Relaxed surfaces of Fe4Co4C (I4/mmm)

Miller indices refer to the conventional cell with roughly a = 5.6 Å, c = 6.5 Å. A slab's termination, or an adsorbate's site, needn't be the most stable one. Unless it was free, the lattice is the bulk crystal's, which may come from another functional.

A (101) slab (3 C, 12 Co and 12 Fe atoms, net moment 55.7 μB), relaxed in r2SCAN:
27
Lattice="5.0726 0 0 1.9788 4.6707 0 0 0 25.009" pbc="T T F"
Fe 4.151 2.75 6.908
Fe 0.332 0.22 7.303
Co 2.892 0.249 7.502
Co 1.357 2.566 7.502
C 3.042 2.015 8.157
Co 4.499 1.357 9.35
Co 3.005 3.613 9.35
Fe 5.529 3.662 9.383
Fe 1.88 1.246 9.532
Fe 0.287 0.19 11.254
Fe 3.629 2.404 11.447
Co 2.681 0.056 11.493
Co 1.098 2.447 11.493
C 6.188 4.099 12.504
Co 4.226 1.08 13.516
Co 2.643 3.47 13.516
Fe 1.695 1.123 13.562
Fe 5.037 3.337 13.755
Fe 3.444 2.281 15.477
Fe 6.847 4.535 15.626
Co 5.897 2.169 15.659
Co 4.298 4.584 15.659
C 2.282 1.512 16.852
Co 3.967 0.961 17.507
Co 2.432 3.278 17.507
Fe 4.992 3.306 17.706
Fe 1.173 0.777 18.101

A (101) slab (6 C, 24 Co and 24 Fe atoms, net moment 111.7 μB), relaxed in r2SCAN:
54
Lattice="5.6025 0 0 0 8.458 0 0 0 26.7315" pbc="T T F"
C 0 7.622 7.339
Fe 0 5.559 8
Fe 0 1.163 8.094
Fe 2.801 1.242 8.19
Co 1.41 3.353 8.163
Co 4.193 3.353 8.163
Fe 2.801 5.467 8.187
Co 1.458 7.588 8.369
Co 4.145 7.588 8.369
Fe 0 3.249 9.961
Fe 2.801 3.438 10.075
Co 1.36 5.475 10.129
Co 4.243 5.475 10.129
Co 1.421 1.283 10.219
Co 4.181 1.283 10.219
Fe 2.801 7.358 10.263
Fe 0 7.659 10.342
C 0 4.713 11.238
C 2.801 0.43 11.297
Co 1.364 3.709 12.138
Co 4.239 3.709 12.138
Fe 0 1.64 12.264
Fe 2.801 1.874 12.446
Fe 2.801 5.823 12.412
Co 1.431 8.042 12.385
Co 4.172 8.042 12.385
Fe 0 6.024 12.593
Fe 2.801 3.988 14.138
Co 1.37 1.97 14.346
Co 4.232 1.97 14.346
Fe 0 4.189 14.319
Fe 0 8.138 14.285
Fe 2.801 8.372 14.468
Co 1.437 6.303 14.593
Co 4.165 6.303 14.593
C 0 1.124 15.434
C 2.801 5.299 15.493
Fe 2.801 2.353 16.39
Co 1.38 0.271 16.513
Co 4.222 0.271 16.513
Fe 0 2.654 16.469
Co 1.441 4.537 16.603
Co 4.161 4.537 16.603
Fe 0 6.574 16.657
Fe 2.801 6.763 16.771
Co 1.344 2.424 18.363
Co 4.259 2.424 18.363
Fe 0 0.312 18.541
Fe 0 4.545 18.544
Fe 2.801 0.391 18.638
Co 1.392 6.659 18.569
Co 4.211 6.659 18.569
Fe 2.801 4.453 18.731
C 2.801 2.39 19.392

A (110) slab (4 C, 16 Co and 16 Fe atoms, net moment 74.9 μB), relaxed in r2SCAN with the first 18 atoms held:
36
Lattice="5.0726 0 0 -1.1151 4.9485 0 0 0 28.0529" pbc="T T F"
C 0 0 11.032
Co 3.563 1.207 11.032
Fe 1.167 1.459 11.032
Fe 2.791 3.49 11.032
Co 0.395 3.741 11.032
Co 0 0 12.965
Fe 2.536 0 13.012
Fe -0.558 2.474 13.012
Co 1.979 2.474 13.06
Fe 0.812 1.015 14.993
Co 3.489 1.267 14.993
C 1.979 2.474 14.993
Co 0.469 3.682 14.993
Fe 3.145 3.933 14.993
Co 1.979 2.474 16.926
Co 0 0 17.021
Fe 2.536 0 16.974
Fe -0.558 2.474 16.974
C 1.979 2.474 6.808
Fe 0.812 1.015 7.105
Fe 3.146 3.933 7.105
Co 3.455 1.294 7.203
Co 0.503 3.655 7.203
Fe 2.536 0 9.013
Fe -0.558 2.474 9.013
Co 1.979 2.474 9.007
Co 0 0 9.101
Co 3.561 1.209 18.947
Co 0.397 3.739 18.947
C 0 0 18.975
Fe 1.17 1.463 18.958
Fe 2.787 3.485 18.958
Co 0 0 20.802
Co 1.979 2.474 20.912
Fe 2.536 0 20.953
Fe -0.558 2.474 20.953

A (001) slab (4 C, 16 Co and 16 Fe atoms, net moment 74.6 μB), relaxed in r2SCAN with the first 18 atoms held:
36
Lattice="5.6025 0 0 0 5.6025 0 0 0 25.5126" pbc="T T F"
Co 1.434 1.434 10.238
Co 4.168 1.434 10.238
C 2.801 2.801 10.238
Co 1.434 4.168 10.238
Co 4.168 4.168 10.238
Fe 0 0 11.538
Fe 2.801 0 11.822
Fe 0 2.801 11.822
Fe 2.801 2.801 12.106
C 0 0 13.406
Co 1.367 1.367 13.406
Co 4.235 1.367 13.406
Co 1.367 4.235 13.406
Co 4.235 4.235 13.406
Fe 2.801 2.801 14.707
Fe 2.801 0 14.991
Fe 0 2.801 14.991
Fe 0 0 15.274
C 0 0 6.859
Co 1.326 1.326 7.314
Co 4.277 1.326 7.314
Co 1.326 4.277 7.314
Co 4.277 4.277 7.314
Fe 2.801 2.801 8.358
Fe 2.801 0 8.668
Fe 0 2.801 8.668
Fe 0 0 8.862
Co 1.435 1.435 16.533
Co 4.167 1.435 16.533
Co 1.435 4.167 16.533
Co 4.167 4.167 16.533
C 2.801 2.801 16.604
Fe 0 0 17.848
Fe 2.801 0 18.016
Fe 0 2.801 18.016
Fe 2.801 2.801 18.458

A (112) slab (5 C, 20 Co and 20 Fe atoms, net moment 92.6 μB), relaxed in r2SCAN:
45
Lattice="5.0726 0 0 0 7.9231 0 0 0 26.5706" pbc="T T F"
Co 1.349 0 7.329
Fe 4.025 0 7.439
C 3.5 3.962 8.219
Fe 0.574 2.01 8.371
Fe 0.574 5.913 8.371
Co 3.143 2.105 8.478
Co 3.143 5.818 8.478
Fe 2.36 0 9.338
Fe 2.049 3.962 9.579
Co 4.797 0 9.651
Co 4.7 3.962 9.67
Co 1.294 1.946 10.751
Fe 3.819 1.988 10.816
Fe 3.819 5.935 10.816
Co 1.294 5.977 10.751
C 1.251 0 10.86
Co 2.85 0 11.868
Co 2.921 3.962 11.901
Fe 0.539 3.962 11.981
Fe 0.162 0 12.372
Fe 1.673 1.986 13.285
Co 4.209 2.021 13.285
C 4.209 3.962 13.285
Fe 1.673 5.937 13.285
Co 4.209 5.902 13.285
Fe 3.183 0 14.198
Fe 2.807 3.962 14.589
Co 0.495 0 14.703
Co 0.424 3.962 14.67
C 2.094 0 15.711
Co 2.051 1.946 15.82
Fe 4.599 1.988 15.755
Fe 4.599 5.935 15.755
Co 2.051 5.977 15.82
Co 3.621 0 16.92
Co 3.717 3.962 16.901
Fe 1.296 3.962 16.992
Fe 0.985 0 17.233
Co 0.202 2.105 18.093
Co 0.202 5.818 18.093
Fe 2.771 2.01 18.2
Fe 2.771 5.913 18.2
C 4.918 3.962 18.351
Fe 4.393 0 19.131
Co 1.996 0 19.241

A (211) slab (6 C, 24 Co and 24 Fe atoms, net moment 112.8 μB), relaxed in r2SCAN:
54
Lattice="5.0726 0 0 0.8637 8.4138 0 0 0 27.1636" pbc="T T F"
Fe 3.136 5.511 7.22
Fe 2.361 0.81 7.339
Co 4.989 0.809 7.326
Co 5.566 5.165 7.418
C 2.002 4.017 7.477
Fe 0.814 2.792 8.299
Co 3.393 2.965 8.287
Fe 1.465 7.168 8.3
Co 4.031 7.281 8.432
Fe 4.278 1.021 9.48
Co 1.998 4.936 9.462
Fe 4.515 4.982 9.458
Co 1.597 0.794 9.572
C 3.958 8.114 10.138
Fe 2.613 2.827 10.617
Co 5.18 2.902 10.644
Co 5.462 7.036 10.702
Fe 2.775 6.811 10.794
Fe 1.189 5.033 11.717
Co 3.596 4.793 11.84
Co 3.036 0.554 11.853
Fe 0.52 0.671 11.928
C 5.11 3.719 12.388
Co 1.645 2.789 12.9
Fe 4.469 6.833 13.015
Fe 4.035 2.37 13.078
Co 1.944 6.864 13.07
Fe 2.153 0.725 14.085
Co 5.107 4.645 14.094
Fe 2.582 4.676 14.149
Co 4.543 0.306 14.263
C 1.941 7.79 14.776
Fe 0.595 2.424 15.235
Co 3.151 2.541 15.311
Co 3.456 6.716 15.324
Fe 0.789 6.476 15.446
Fe 4.276 4.698 16.37
Co 1.007 0.194 16.519
Fe 3.575 0.269 16.546
Co 1.59 4.473 16.462
C 3.093 3.395 17.025
Co 4.591 2.301 17.592
Fe 1.91 2.075 17.684
Fe 2.537 6.527 17.706
Co 5.054 6.573 17.702
Co 3.02 4.228 18.732
Co 2.794 0.13 18.877
Fe 0.301 0.304 18.864
Fe 0.514 4.341 18.863
Co 1.485 6.344 19.745
C 5.049 7.492 19.687
Co 1.199 2.286 19.838
Fe 3.826 2.285 19.825
Fe 3.916 5.998 19.943

A (213) slab (7 C, 28 Co and 28 Fe atoms, net moment 130.8 μB), relaxed in r2SCAN:
63
Lattice="5.0726 0 0 -1.9788 12.1394 0 0 0 24.6948" pbc="T T F"
Co -0.75 4.748 7.312
Fe -1.605 10.766 7.31
Fe 1.906 4.746 7.418
C 1.251 8.793 7.403
Co 0.943 10.636 7.434
Fe 2.226 0.767 7.511
Fe 3.503 6.881 7.985
Co 0.995 7.013 8.021
Co 4.518 0.734 8.139
Fe 3.482 2.953 8.631
Co 0.981 2.944 8.829
Fe -0.109 9.035 8.81
Co 2.528 9.043 8.817
C 1.131 1.05 8.961
Fe 0.225 5.133 9.307
Co 2.627 5.173 9.616
Fe 1.609 11.237 9.574
Co -0.895 11.288 9.552
Co 2.546 1.273 10.31
Co -0.891 7.297 10.359
Fe 1.627 7.341 10.351
Fe -0.061 1.303 10.5
C 4.177 5.4 10.766
Fe 3.436 9.495 10.958
Fe 1.64 3.462 11.142
Co 4.189 3.503 11.117
Co 0.739 9.518 11.131
Co 0.629 5.641 11.939
Fe -0.302 11.711 11.936
Co 2.249 11.665 11.949
Fe 3.04 5.701 12.204
C 2.23 9.774 12.347
Fe 3.4 1.707 12.491
Co 2.211 7.883 12.745
Co 0.737 1.768 12.756
Fe -0.31 7.837 12.758
Fe -0.273 3.946 13.553
Co 2.25 3.905 13.578
Co -1.352 10.03 13.564
Fe 1.024 10.053 13.737
C 2.262 2.009 13.929
Fe 1.428 6.106 14.195
Co 2.258 0.112 14.336
Fe 4.812 0.068 14.344
Co 3.893 6.135 14.385
Co 3.812 2.235 15.079
Co 0.283 8.26 15.143
Fe 2.851 8.311 15.121
Fe 1.141 2.275 15.388
C 0.235 6.359 15.734
Co 0.385 4.465 15.866
Fe -0.503 10.513 15.885
Co 1.932 10.505 15.877
Fe 2.957 4.455 16.063
Co 1.921 6.675 16.556
Co 0.371 0.396 16.673
Fe 2.936 0.527 16.71
Fe -0.859 6.641 17.184
Fe 4.533 2.663 17.277
Co 3.517 8.912 17.261
C 3.21 10.754 17.292
Co 2.117 2.661 17.383
Fe 0.993 8.782 17.385

A (103) slab (6 C, 24 Co and 24 Fe atoms, net moment 111.5 μB), relaxed in r2SCAN:
54
Lattice="5.6025 0 0 2.8012 8.9811 0 0 0 25.0099" pbc="T T F"
Fe 2.801 0.592 7.334
Fe 5.602 0.68 7.44
C 2.801 3.723 7.356
Co 4.133 5.115 7.409
Co 7.072 5.115 7.409
Fe 5.602 7.012 7.687
Co 1.466 2.562 8.141
Co 4.136 2.562 8.141
Fe 2.801 6.993 8.124
Fe 5.602 4.371 9.087
Co 4.23 8.796 9.167
Co 6.975 8.796 9.167
Fe 2.801 4.417 9.27
C 5.602 7.45 9.466
Fe 5.602 1.639 9.772
Fe 2.801 1.727 10.024
Co 4.237 6.24 10.09
Co 6.968 6.24 10.09
Co 1.369 3.53 11.02
Co 4.233 3.53 11.02
Fe 2.801 8.033 11.078
Fe 5.602 8.107 11.279
C 5.602 2.258 11.519
Fe 2.801 5.302 11.76
Co 1.37 0.959 11.961
Co 4.233 0.959 11.961
Fe 5.602 5.415 12.033
Fe 2.801 2.794 12.977
Co 4.171 7.25 13.049
Co 7.034 7.25 13.049
Fe 5.602 2.907 13.25
C 2.801 5.951 13.491
Fe 2.801 0.102 13.731
Fe 5.602 0.176 13.931
Co 4.17 4.68 13.99
Co 7.035 4.68 13.99
Co 1.436 1.969 14.92
Co 4.166 1.969 14.92
Fe 5.602 6.483 14.986
Fe 2.801 6.571 15.238
C 2.801 0.759 15.543
Fe 5.602 3.793 15.74
Co 4.23 8.394 15.843
Co 6.975 8.394 15.843
Fe 2.801 3.839 15.923
Fe 5.602 1.216 16.886
Co 4.267 5.647 16.869
Co 6.937 5.647 16.869
Fe 2.801 1.197 17.323
Co 1.332 3.095 17.601
Co 4.271 3.095 17.601
Fe 2.801 7.529 17.57
C 5.602 4.486 17.654
Fe 5.602 7.618 17.676

A (312) slab (8 C, 32 Co and 32 Fe atoms, net moment 150.9 μB), relaxed in r2SCAN:
72
Lattice="5.0726 0 0 -2.2301 12.6778 0 0 0 26.7876" pbc="T T F"
Fe -0.081 10.044 7.122
Co 2.342 9.769 7.473
C -1.198 8.677 7.734
Fe -1.805 11.926 8.035
Co 1.873 5.477 8.105
Fe -0.763 5.455 8.172
Co 0.78 11.905 8.224
Fe 4.258 1.757 8.452
Co 0.263 7.834 8.704
Fe 2.746 7.593 8.78
Co 1.461 1.38 8.967
C 3.142 0.663 9.446
Fe 2.508 3.612 9.413
Co -1.149 9.988 9.483
Fe 1.355 9.988 9.529
Co -0.02 3.684 9.61
Fe 1.109 6.081 10.15
Co 2.328 12.273 10.332
Co 3.511 5.846 10.363
Fe -0.302 12.109 10.435
Fe -0.573 8.099 11.008
Co 3.06 1.711 11.084
Fe 0.522 1.763 11.101
C -0.014 4.909 11.083
Co 1.977 8.123 11.085
Fe 3.146 10.499 11.686
Co 1.524 4.005 11.826
Co 0.46 10.293 11.863
Fe 3.896 3.786 11.993
Co -0.017 6.144 12.582
Fe 2.52 6.186 12.628
C 1.985 9.352 12.586
Fe 1.402 12.525 12.63
Co -1.127 12.56 12.679
Fe 2.266 2.24 13.285
Co 3.51 8.426 13.336
Co 4.657 2.022 13.452
Fe 0.828 8.207 13.502
Co 1.99 10.565 14.108
C 1.109 1.095 14.201
Fe 0.574 4.261 14.16
Co 3.111 4.304 14.205
Fe -0.538 10.6 14.158
Fe -0.802 6.661 14.795
Co 2.634 0.154 14.925
Co 1.57 6.443 14.961
Fe 2.79 12.626 15.101
Co 1.117 2.325 15.703
C 3.107 5.539 15.704
Co 0.034 8.736 15.704
Fe 2.572 8.685 15.687
Fe 3.667 2.348 15.779
Co -0.418 4.601 16.424
Fe 1.166 11.016 16.353
Co -1.464 10.852 16.455
Fe 1.985 4.366 16.637
Co 3.114 6.763 17.178
Fe 1.739 0.459 17.258
Co 4.243 0.459 17.304
C -0.048 9.784 17.342
Fe 0.586 6.836 17.374
Co 1.633 9.067 17.821
Fe 0.348 2.854 18.007
Co 2.831 2.613 18.084
Fe -1.164 8.69 18.335
Fe 3.856 4.993 18.615
Co 0.084 11.22 18.563
Co 1.221 4.97 18.683
Fe 2.668 11.199 18.752
C 4.292 1.77 19.053
Co 0.751 0.679 19.315
Fe 3.174 0.404 19.666
